Relaxed structures from a DFT study of the etch step *Al + *OH + HBr(g) → *Al-Br + H2O(g) (HBr turning OH into H2O) on AlN(10-10), with one OH on each top Al and one H on each top N

They can include metastable forms, forms that only their symmetry keeps from distorting, and reference structures, such as a clean host or a free molecule. Many lattices were held, and may come from another functional. Learned potentials proposed many of the starting structures, and made any amorphous part.

A slab (48 Al, 24 H, 48 N and 12 O atoms), relaxed in r2SCAN+rVV10 with the first 66 atoms held:
132
Lattice="10.556 0 0 -4.6852 8.7729 0 0 0 27.5" pbc="T T F"
H 3.759 1.331 6
H 6.495 2.793 6.001
H -1.322 4.256 6
H 1.415 5.717 6.001
H 4.154 7.18 6
H -3.665 8.642 6.001
O 1.744 0.235 6.521
O 4.482 1.697 6.521
O 7.219 3.159 6.521
O -0.599 4.622 6.521
O 2.139 6.083 6.521
O 4.877 7.546 6.521
H 8.129 1.276 7.295
H 0.311 2.738 7.295
H 3.049 4.2 7.295
H 5.787 5.662 7.295
H -2.032 7.125 7.295
H 0.706 8.587 7.295
Al 1.382 0.71 8.15
N 8.305 0.917 8.241
Al 4.12 2.172 8.15
N 0.487 2.38 8.241
Al 6.857 3.634 8.15
N 3.225 3.842 8.241
Al -0.961 5.096 8.15
N 5.963 5.304 8.241
Al 1.777 6.558 8.15
N -1.856 6.766 8.241
Al 4.515 8.021 8.15
N 0.882 8.228 8.241
Al 6.636 0.75 9.088
N 3.014 0.944 9.072
Al -1.182 2.212 9.088
N 5.751 2.406 9.072
Al 1.556 3.675 9.088
N 8.489 3.868 9.072
Al 4.293 5.137 9.088
N 0.671 5.33 9.072
Al -3.525 6.599 9.088
N 3.409 6.792 9.072
Al -0.787 8.061 9.088
N -4.409 8.254 9.072
Al 0 -0.001 10.861
N 6.924 0.212 10.868
Al 2.738 1.462 10.861
N -0.894 1.675 10.868
Al 5.475 2.924 10.861
N 1.844 3.137 10.868
Al -2.343 4.386 10.861
N 4.582 4.599 10.868
Al 0.395 5.848 10.861
N -3.237 6.061 10.868
Al 3.133 7.31 10.861
N -0.499 7.523 10.868
Al 5.278 0.001 11.768
N 1.645 0.212 11.762
Al 8.015 1.463 11.768
N 4.383 1.675 11.762
Al 0.197 2.925 11.768
N 7.121 3.137 11.762
Al 2.935 4.387 11.768
N -0.697 4.599 11.762
Al 5.673 5.849 11.768
N 2.041 6.061 11.762
Al -2.145 7.311 11.768
N 4.778 7.523 11.762
Al 1.368 0.732 13.55
N 8.293 0.943 13.557
Al 4.106 2.194 13.551
N 0.475 2.406 13.556
Al 6.844 3.656 13.551
N 3.213 3.868 13.556
Al -0.975 5.118 13.55
N 5.95 5.33 13.556
Al 1.763 6.58 13.551
N -1.868 6.792 13.556
Al 4.501 8.042 13.55
N 0.87 8.254 13.557
N 3.014 0.943 14.449
N 5.752 2.405 14.449
N -2.066 3.867 14.449
N 0.671 5.329 14.449
N 3.409 6.792 14.449
N -4.409 8.254 14.449
Al 6.646 0.732 14.456
Al -1.171 2.194 14.456
Al 1.566 3.656 14.456
Al 4.304 5.118 14.456
Al -3.514 6.58 14.456
Al -0.776 8.042 14.456
Al -0.011 0.02 16.228
N 6.924 0.214 16.243
Al 2.726 1.482 16.227
N -0.894 1.676 16.243
Al 5.464 2.945 16.227
N 1.843 3.138 16.242
Al -2.354 4.407 16.228
N 4.581 4.6 16.242
Al 0.384 5.869 16.227
N -3.237 6.062 16.243
Al 3.122 7.331 16.228
N -0.499 7.524 16.242
N 1.66 0.187 17.073
N 4.397 1.65 17.073
N 7.135 3.112 17.073
N -0.683 4.574 17.073
N 2.055 6.036 17.073
N 4.792 7.498 17.074
Al 8.025 1.441 17.163
Al 0.207 2.903 17.162
Al 2.944 4.365 17.162
Al 5.682 5.827 17.163
Al -2.135 7.289 17.162
Al 0.602 8.751 17.162
H 1.46 0.535 18.02
H 4.197 1.997 18.02
H 6.934 3.459 18.02
H -0.883 4.921 18.02
H 1.854 6.383 18.02
H 4.592 7.845 18.021
O 8.221 0.878 18.793
O 0.405 2.34 18.792
O 3.14 3.801 18.791
O 5.876 5.262 18.792
O -1.938 6.725 18.792
O 0.796 8.186 18.792
H 8.931 1.277 19.31
H 1.116 2.74 19.308
H 3.852 4.2 19.308
H 6.586 5.661 19.311
H -1.225 7.125 19.306
H 1.503 8.586 19.312

A slab (48 Al, 1 Br, 25 H, 48 N and 12 O atoms), relaxed in r2SCAN+rVV10 with the first 66 atoms held:
134
Lattice="10.556 0 0 -4.6852 8.7729 0 0 0 27.5" pbc="T T F"
H 3.759 1.331 6
H 6.495 2.793 6.001
H -1.322 4.256 6
H 1.415 5.717 6.001
H 4.154 7.18 6
H -3.665 8.642 6.001
O 1.744 0.235 6.521
O 4.482 1.697 6.521
O 7.219 3.159 6.521
O -0.599 4.622 6.521
O 2.139 6.083 6.521
O 4.877 7.546 6.521
H 8.129 1.276 7.295
H 0.311 2.738 7.295
H 3.049 4.2 7.295
H 5.787 5.662 7.295
H -2.032 7.125 7.295
H 0.706 8.587 7.295
Al 1.382 0.71 8.15
N 8.305 0.917 8.241
Al 4.12 2.172 8.15
N 0.487 2.38 8.241
Al 6.857 3.634 8.15
N 3.225 3.842 8.241
Al -0.961 5.096 8.15
N 5.963 5.304 8.241
Al 1.777 6.558 8.15
N -1.856 6.766 8.241
Al 4.515 8.021 8.15
N 0.882 8.228 8.241
Al 6.636 0.75 9.088
N 3.014 0.944 9.072
Al -1.182 2.212 9.088
N 5.751 2.406 9.072
Al 1.556 3.675 9.088
N 8.489 3.868 9.072
Al 4.293 5.137 9.088
N 0.671 5.33 9.072
Al -3.525 6.599 9.088
N 3.409 6.792 9.072
Al -0.787 8.061 9.088
N -4.409 8.254 9.072
Al 0 -0.001 10.861
N 6.924 0.212 10.868
Al 2.738 1.462 10.861
N -0.894 1.675 10.868
Al 5.475 2.924 10.861
N 1.844 3.137 10.868
Al -2.343 4.386 10.861
N 4.582 4.599 10.868
Al 0.395 5.848 10.861
N -3.237 6.061 10.868
Al 3.133 7.31 10.861
N -0.499 7.523 10.868
Al 5.278 0.001 11.768
N 1.645 0.212 11.762
Al 8.015 1.463 11.768
N 4.383 1.675 11.762
Al 0.197 2.925 11.768
N 7.121 3.137 11.762
Al 2.935 4.387 11.768
N -0.697 4.599 11.762
Al 5.673 5.849 11.768
N 2.041 6.061 11.762
Al -2.145 7.311 11.768
N 4.778 7.523 11.762
Al 1.369 0.729 13.55
Al 4.107 2.192 13.55
Al 6.844 3.657 13.55
N 8.295 0.944 13.552
N 0.474 2.405 13.551
N 3.211 3.866 13.552
Al -0.975 5.121 13.552
N 5.951 5.331 13.557
Al 1.765 6.581 13.553
N -1.867 6.794 13.567
Al 4.5 8.041 13.551
N 0.87 8.253 13.561
N 3.018 0.934 14.445
Al -1.171 2.197 14.449
N 5.755 2.404 14.442
Al 1.562 3.659 14.446
N 6.148 8.251 14.449
Al 6.652 0.732 14.453
N -2.067 3.872 14.453
Al 4.3 5.119 14.451
N 0.668 5.336 14.454
Al 7.04 6.578 14.46
N 3.409 6.793 14.453
Al -0.768 8.039 14.471
Al 10.536 0.023 16.223
N 6.935 0.217 16.233
Al 2.727 1.489 16.214
N -0.894 1.679 16.229
Al 5.464 2.945 16.219
N 1.836 3.131 16.217
Al -2.352 4.404 16.235
N 4.579 4.594 16.226
Al 0.402 5.863 16.244
Al 3.119 7.326 16.242
N -3.238 6.063 16.264
N -0.488 7.525 16.289
N 1.653 0.2 17.063
N 4.391 1.657 17.051
Al 0.215 2.896 17.149
N 7.133 3.112 17.071
Al 2.944 4.343 17.148
N -0.679 4.57 17.075
N 2.069 6.02 17.075
Al -2.15 7.317 17.146
N 4.796 7.5 17.078
Al 5.312 0.012 17.185
Al 8.033 1.448 17.15
Al 5.658 5.816 17.17
H 1.456 0.556 18.008
H 4.194 2.007 18
H 6.919 3.447 18.02
H -0.824 4.859 18.05
H 4.594 7.845 18.026
H 1.888 6.214 18.076
O 3.067 3.67 18.742
O 8.271 0.908 18.783
O 0.405 2.341 18.781
O 5.73 5.17 18.773
O 0.998 8.489 18.851
H 6.514 0.117 19.16
H 1.171 2.717 19.241
H 8.996 1.303 19.285
H 3.603 4.153 19.381
H 6.278 5.59 19.443
Br -1.97 6.834 19.421
H 1.083 7.014 19.752
O 1.444 6.117 19.94
H 0.751 5.645 20.41

A slab (48 Al, 1 Br, 25 H, 48 N and 12 O atoms), relaxed in r2SCAN+rVV10 with the first 66 atoms held:
134
Lattice="10.556 0 0 -4.6852 8.7729 0 0 0 27.5" pbc="T T F"
H 3.759 1.331 6
H 6.495 2.793 6.001
H -1.322 4.256 6
H 1.415 5.717 6.001
H 4.154 7.18 6
H -3.665 8.642 6.001
O 1.744 0.235 6.521
O 4.482 1.697 6.521
O 7.219 3.159 6.521
O -0.599 4.622 6.521
O 2.139 6.083 6.521
O 4.877 7.546 6.521
H 8.129 1.276 7.295
H 0.311 2.738 7.295
H 3.049 4.2 7.295
H 5.787 5.662 7.295
H -2.032 7.125 7.295
H 0.706 8.587 7.295
Al 1.382 0.71 8.15
N 8.305 0.917 8.241
Al 4.12 2.172 8.15
N 0.487 2.38 8.241
Al 6.857 3.634 8.15
N 3.225 3.842 8.241
Al -0.961 5.096 8.15
N 5.963 5.304 8.241
Al 1.777 6.558 8.15
N -1.856 6.766 8.241
Al 4.515 8.021 8.15
N 0.882 8.228 8.241
Al 6.636 0.75 9.088
N 3.014 0.944 9.072
Al -1.182 2.212 9.088
N 5.751 2.406 9.072
Al 1.556 3.675 9.088
N 8.489 3.868 9.072
Al 4.293 5.137 9.088
N 0.671 5.33 9.072
Al -3.525 6.599 9.088
N 3.409 6.792 9.072
Al -0.787 8.061 9.088
N -4.409 8.254 9.072
Al 0 -0.001 10.861
N 6.924 0.212 10.868
Al 2.738 1.462 10.861
N -0.894 1.675 10.868
Al 5.475 2.924 10.861
N 1.844 3.137 10.868
Al -2.343 4.386 10.861
N 4.582 4.599 10.868
Al 0.395 5.848 10.861
N -3.237 6.061 10.868
Al 3.133 7.31 10.861
N -0.499 7.523 10.868
Al 5.278 0.001 11.768
N 1.645 0.212 11.762
Al 8.015 1.463 11.768
N 4.383 1.675 11.762
Al 0.197 2.925 11.768
N 7.121 3.137 11.762
Al 2.935 4.387 11.768
N -0.697 4.599 11.762
Al 5.673 5.849 11.768
N 2.041 6.061 11.762
Al -2.145 7.311 11.768
N 4.778 7.523 11.762
Al 1.766 6.581 13.55
Al 1.366 0.731 13.553
N 8.295 0.943 13.556
Al 4.107 2.195 13.55
N 0.471 2.404 13.556
Al 6.844 3.655 13.551
N 3.212 3.867 13.552
Al -0.976 5.117 13.551
N 5.953 5.331 13.559
N -1.871 6.791 13.56
Al 4.503 8.042 13.553
N 0.872 8.254 13.553
N 3.014 0.943 14.449
N 5.755 2.402 14.446
N 0.673 5.329 14.445
Al -0.774 8.046 14.441
Al 6.65 0.731 14.454
Al 9.382 2.192 14.462
Al 1.567 3.654 14.45
N -2.067 3.87 14.455
Al 4.302 5.119 14.451
Al 7.039 6.578 14.465
N 3.409 6.794 14.451
N -4.408 8.252 14.457
Al 10.539 0.02 16.242
N 6.923 0.211 16.24
Al 2.724 1.492 16.229
N 9.654 1.675 16.249
Al 5.468 2.946 16.225
N 1.84 3.14 16.232
Al 8.202 4.397 16.238
N 4.582 4.595 16.222
Al 0.396 5.864 16.22
Al 3.13 7.331 16.237
N -0.49 7.523 16.226
N -3.23 6.06 16.273
N 1.663 0.194 17.07
N 4.4 1.65 17.068
N 7.134 3.11 17.079
N -0.683 4.587 17.071
N 2.059 6.031 17.073
Al -2.129 7.32 17.102
N 4.796 7.489 17.077
Al 0.606 8.764 17.135
Al 8.023 1.437 17.185
Al 0.21 2.904 17.161
Al 2.952 4.356 17.159
Al 5.664 5.812 17.181
H 1.441 0.471 18.042
H 4.191 2.006 18.012
H 6.925 3.458 18.027
H -0.832 4.852 18.049
H 1.877 6.35 18.031
H 4.649 7.817 18.043
O 8.1 0.817 18.791
O 0.337 2.392 18.789
O 3.149 3.766 18.772
O 5.8 5.128 18.764
O -1.628 6.976 18.821
O 0.676 8.143 18.774
H -0.745 7.413 19.06
H 3.898 4.144 19.253
H 8.825 1.051 19.384
H 1.052 2.667 19.37
H 1.331 8.506 19.382
H 6.012 5.747 19.487
H -2.378 7.255 19.499
Br -4.046 7.908 20.28

A slab (48 Al, 1 Br, 25 H, 48 N and 12 O atoms), relaxed in r2SCAN+rVV10 with the first 66 atoms held:
134
Lattice="10.556 0 0 -4.6852 8.7729 0 0 0 27.5" pbc="T T F"
H 3.759 1.331 6
H 6.495 2.793 6.001
H -1.322 4.256 6
H 1.415 5.717 6.001
H 4.154 7.18 6
H -3.665 8.642 6.001
O 1.744 0.235 6.521
O 4.482 1.697 6.521
O 7.219 3.159 6.521
O -0.599 4.622 6.521
O 2.139 6.083 6.521
O 4.877 7.546 6.521
H 8.129 1.276 7.295
H 0.311 2.738 7.295
H 3.049 4.2 7.295
H 5.787 5.662 7.295
H -2.032 7.125 7.295
H 0.706 8.587 7.295
Al 1.382 0.71 8.15
N 8.305 0.917 8.241
Al 4.12 2.172 8.15
N 0.487 2.38 8.241
Al 6.857 3.634 8.15
N 3.225 3.842 8.241
Al -0.961 5.096 8.15
N 5.963 5.304 8.241
Al 1.777 6.558 8.15
N -1.856 6.766 8.241
Al 4.515 8.021 8.15
N 0.882 8.228 8.241
Al 6.636 0.75 9.088
N 3.014 0.944 9.072
Al -1.182 2.212 9.088
N 5.751 2.406 9.072
Al 1.556 3.675 9.088
N 8.489 3.868 9.072
Al 4.293 5.137 9.088
N 0.671 5.33 9.072
Al -3.525 6.599 9.088
N 3.409 6.792 9.072
Al -0.787 8.061 9.088
N -4.409 8.254 9.072
Al 0 -0.001 10.861
N 6.924 0.212 10.868
Al 2.738 1.462 10.861
N -0.894 1.675 10.868
Al 5.475 2.924 10.861
N 1.844 3.137 10.868
Al -2.343 4.386 10.861
N 4.582 4.599 10.868
Al 0.395 5.848 10.861
N -3.237 6.061 10.868
Al 3.133 7.31 10.861
N -0.499 7.523 10.868
Al 5.278 0.001 11.768
N 1.645 0.212 11.762
Al 8.015 1.463 11.768
N 4.383 1.675 11.762
Al 0.197 2.925 11.768
N 7.121 3.137 11.762
Al 2.935 4.387 11.768
N -0.697 4.599 11.762
Al 5.673 5.849 11.768
N 2.041 6.061 11.762
Al -2.145 7.311 11.768
N 4.778 7.523 11.762
Al 4.104 2.193 13.549
N 0.868 8.252 13.55
Al 1.367 0.731 13.553
N 8.296 0.945 13.556
N 0.474 2.405 13.559
Al 6.845 3.655 13.551
N 3.212 3.867 13.555
Al -0.974 5.118 13.551
N 5.953 5.33 13.557
Al 1.762 6.579 13.551
N -1.871 6.791 13.559
Al 4.502 8.043 13.552
Al 6.645 0.731 14.444
N 3.014 0.944 14.449
N 5.75 2.406 14.445
N -2.067 3.87 14.449
Al 4.305 5.116 14.447
N 3.413 6.787 14.447
Al -1.171 2.195 14.464
Al 1.566 3.656 14.457
N 0.671 5.329 14.451
Al -3.514 6.578 14.461
Al -0.776 8.043 14.452
N 6.147 8.252 14.458
Al -0.011 0.026 16.239
N 6.923 0.201 16.213
Al 2.73 1.482 16.229
Al 5.469 2.937 16.227
N 1.853 3.14 16.243
Al 8.206 4.397 16.234
N 4.586 4.602 16.238
Al 0.374 5.87 16.233
Al 3.117 7.327 16.225
N -0.503 7.527 16.232
N -0.888 1.679 16.256
N 7.313 6.058 16.264
N 1.655 0.202 17.075
Al 8.015 1.423 17.149
N 4.402 1.644 17.073
N 7.132 3.099 17.051
Al 2.943 4.373 17.147
N -0.689 4.58 17.072
Al 5.677 5.842 17.128
N 2.05 6.031 17.073
N 4.789 7.497 17.091
Al 0.215 2.922 17.179
Al -2.127 7.308 17.168
Al 0.611 8.742 17.157
H 1.486 0.527 18.036
H 4.244 1.97 18.033
H -0.913 4.883 18.033
H 1.845 6.399 18.014
H 4.586 7.858 18.034
H 7.096 3.339 18.06
O 8.146 0.77 18.748
O 0.693 2.56 18.803
O 3.466 4 18.781
O -1.994 6.766 18.78
O 0.826 8.156 18.77
O 5.706 5.298 18.868
H 4.887 4.748 19.095
H 1.574 8.549 19.242
H 2.806 3.688 19.412
H 6.515 4.937 19.374
H -1.316 7.056 19.396
H 8.223 1.416 19.47
H 0.044 2.685 19.508
Br 8.023 3.712 20.196

A slab (48 Al, 1 Br, 23 H, 48 N and 11 O atoms), relaxed in r2SCAN+rVV10 with the first 66 atoms held:
131
Lattice="10.556 0 0 -4.6852 8.7729 0 0 0 27.5" pbc="T T F"
H 3.759 1.331 6
H 6.495 2.793 6.001
H -1.322 4.256 6
H 1.415 5.717 6.001
H 4.154 7.18 6
H -3.665 8.642 6.001
O 1.744 0.235 6.521
O 4.482 1.697 6.521
O 7.219 3.159 6.521
O -0.599 4.622 6.521
O 2.139 6.083 6.521
O 4.877 7.546 6.521
H 8.129 1.276 7.295
H 0.311 2.738 7.295
H 3.049 4.2 7.295
H 5.787 5.662 7.295
H -2.032 7.125 7.295
H 0.706 8.587 7.295
Al 1.382 0.71 8.15
N 8.305 0.917 8.241
Al 4.12 2.172 8.15
N 0.487 2.38 8.241
Al 6.857 3.634 8.15
N 3.225 3.842 8.241
Al -0.961 5.096 8.15
N 5.963 5.304 8.241
Al 1.777 6.558 8.15
N -1.856 6.766 8.241
Al 4.515 8.021 8.15
N 0.882 8.228 8.241
Al 6.636 0.75 9.088
N 3.014 0.944 9.072
Al -1.182 2.212 9.088
N 5.751 2.406 9.072
Al 1.556 3.675 9.088
N 8.489 3.868 9.072
Al 4.293 5.137 9.088
N 0.671 5.33 9.072
Al -3.525 6.599 9.088
N 3.409 6.792 9.072
Al -0.787 8.061 9.088
N -4.409 8.254 9.072
Al 0 -0.001 10.861
N 6.924 0.212 10.868
Al 2.738 1.462 10.861
N -0.894 1.675 10.868
Al 5.475 2.924 10.861
N 1.844 3.137 10.868
Al -2.343 4.386 10.861
N 4.582 4.599 10.868
Al 0.395 5.848 10.861
N -3.237 6.061 10.868
Al 3.133 7.31 10.861
N -0.499 7.523 10.868
Al 5.278 0.001 11.768
N 1.645 0.212 11.762
Al 8.015 1.463 11.768
N 4.383 1.675 11.762
Al 0.197 2.925 11.768
N 7.121 3.137 11.762
Al 2.935 4.387 11.768
N -0.697 4.599 11.762
Al 5.673 5.849 11.768
N 2.041 6.061 11.762
Al -2.145 7.311 11.768
N 4.778 7.523 11.762
Al 1.368 0.731 13.55
N 8.294 0.944 13.555
Al 4.109 2.193 13.551
N 0.476 2.407 13.55
Al 6.842 3.654 13.552
N 3.214 3.867 13.551
Al -0.976 5.12 13.552
N 5.95 5.328 13.558
Al 1.764 6.582 13.552
N -1.871 6.792 13.561
Al 4.501 8.042 13.55
N 0.871 8.255 13.562
N 3.017 0.94 14.447
Al -1.171 2.198 14.448
Al 1.567 3.658 14.447
N 3.41 6.792 14.449
N -4.406 8.249 14.448
Al 6.653 0.731 14.466
N 5.754 2.403 14.453
N -2.069 3.873 14.453
Al 4.302 5.116 14.454
N 0.67 5.332 14.451
Al 7.039 6.575 14.46
Al -0.775 8.041 14.456
Al 10.532 0.026 16.221
Al 2.73 1.491 16.22
N -0.887 1.685 16.22
Al 5.466 2.938 16.234
N 1.849 3.141 16.224
Al 8.201 4.394 16.239
N 4.577 4.592 16.233
Al 0.391 5.866 16.234
Al 3.125 7.33 16.233
N 6.935 0.215 16.254
N 7.313 6.054 16.266
N -0.508 7.519 16.253
N 1.651 0.201 17.061
N 4.395 1.641 17.078
Al 0.22 2.896 17.143
N 7.135 3.103 17.085
N -0.679 4.569 17.075
N 2.059 6.034 17.074
Al -2.155 7.316 17.128
N 4.796 7.499 17.076
Al 8.049 1.438 17.189
Al 2.942 4.363 17.159
Al 5.655 5.819 17.173
Al 0.616 8.754 17.178
H 1.451 0.555 18.006
H 4.192 2.003 18.02
H 6.932 3.437 18.036
H 1.875 6.407 18.017
H 4.587 7.877 18.013
H -0.829 4.851 18.05
O 8.467 0.943 18.783
O 0.474 2.364 18.774
O 3.109 3.761 18.779
O 5.713 5.171 18.783
O 1.025 8.215 18.755
H 9.233 1.366 19.193
H 1.218 2.763 19.247
H 3.828 4.16 19.287
Br -1.967 6.832 19.415
H 6.25 5.592 19.46
H 0.4 8.086 19.469

A slab (48 Al, 1 Br, 23 H, 48 N and 11 O atoms), relaxed in r2SCAN+rVV10 with the first 66 atoms held:
131
Lattice="10.556 0 0 -4.6852 8.7729 0 0 0 27.5" pbc="T T F"
H 3.759 1.331 6
H 6.495 2.793 6.001
H -1.322 4.256 6
H 1.415 5.717 6.001
H 4.154 7.18 6
H -3.665 8.642 6.001
O 1.744 0.235 6.521
O 4.482 1.697 6.521
O 7.219 3.159 6.521
O -0.599 4.622 6.521
O 2.139 6.083 6.521
O 4.877 7.546 6.521
H 8.129 1.276 7.295
H 0.311 2.738 7.295
H 3.049 4.2 7.295
H 5.787 5.662 7.295
H -2.032 7.125 7.295
H 0.706 8.587 7.295
Al 1.382 0.71 8.15
N 8.305 0.917 8.241
Al 4.12 2.172 8.15
N 0.487 2.38 8.241
Al 6.857 3.634 8.15
N 3.225 3.842 8.241
Al -0.961 5.096 8.15
N 5.963 5.304 8.241
Al 1.777 6.558 8.15
N -1.856 6.766 8.241
Al 4.515 8.021 8.15
N 0.882 8.228 8.241
Al 6.636 0.75 9.088
N 3.014 0.944 9.072
Al -1.182 2.212 9.088
N 5.751 2.406 9.072
Al 1.556 3.675 9.088
N 8.489 3.868 9.072
Al 4.293 5.137 9.088
N 0.671 5.33 9.072
Al -3.525 6.599 9.088
N 3.409 6.792 9.072
Al -0.787 8.061 9.088
N -4.409 8.254 9.072
Al 0 -0.001 10.861
N 6.924 0.212 10.868
Al 2.738 1.462 10.861
N -0.894 1.675 10.868
Al 5.475 2.924 10.861
N 1.844 3.137 10.868
Al -2.343 4.386 10.861
N 4.582 4.599 10.868
Al 0.395 5.848 10.861
N -3.237 6.061 10.868
Al 3.133 7.31 10.861
N -0.499 7.523 10.868
Al 5.278 0.001 11.768
N 1.645 0.212 11.762
Al 8.015 1.463 11.768
N 4.383 1.675 11.762
Al 0.197 2.925 11.768
N 7.121 3.137 11.762
Al 2.935 4.387 11.768
N -0.697 4.599 11.762
Al 5.673 5.849 11.768
N 2.041 6.061 11.762
Al -2.145 7.311 11.768
N 4.778 7.523 11.762
Al 4.501 8.042 13.549
Al 1.37 0.731 13.551
N 8.296 0.945 13.551
Al 4.106 2.193 13.55
N 0.476 2.406 13.553
Al 6.843 3.657 13.551
N 3.211 3.866 13.552
Al -0.975 5.12 13.552
N 5.951 5.33 13.558
Al 1.764 6.581 13.551
N -1.868 6.794 13.565
N 0.868 8.253 13.559
Al 6.65 0.735 14.45
Al -1.171 2.196 14.45
N 5.752 2.406 14.447
N 3.411 6.791 14.445
N -4.407 8.251 14.448
N 3.017 0.939 14.451
Al 1.566 3.658 14.452
N -2.067 3.871 14.453
Al 4.301 5.116 14.452
N 0.67 5.333 14.453
Al 7.04 6.577 14.461
Al -0.772 8.041 14.468
Al 10.538 0.023 16.222
N 6.936 0.22 16.224
Al 2.733 1.489 16.226
N -0.892 1.679 16.231
Al 5.462 2.941 16.228
N 1.844 3.138 16.232
Al 8.203 4.402 16.236
N 4.574 4.593 16.23
Al 0.392 5.865 16.237
Al 3.122 7.333 16.225
N 7.315 6.06 16.264
N -0.498 7.522 16.275
N 1.652 0.2 17.065
N 4.4 1.643 17.076
N 7.134 3.11 17.075
N -0.679 4.568 17.076
N 2.06 6.036 17.073
N 4.794 7.498 17.072
Al 8.032 1.442 17.155
Al 0.214 2.894 17.152
Al 2.94 4.362 17.163
Al 5.657 5.816 17.169
Al -2.151 7.314 17.15
Al 0.631 8.759 17.183
H 1.453 0.55 18.012
H 4.197 1.992 18.023
H 6.928 3.442 18.026
H -0.836 4.862 18.047
H 1.865 6.404 18.017
H 4.588 7.852 18.016
O 8.281 0.894 18.782
O 0.406 2.332 18.78
O 3.097 3.76 18.781
O 5.712 5.175 18.78
O 1.018 8.244 18.78
H 1.777 8.662 19.208
H 9.006 1.297 19.276
H 1.126 2.722 19.292
H 3.81 4.154 19.3
H 6.3 5.577 19.428
Br -1.969 6.806 19.41
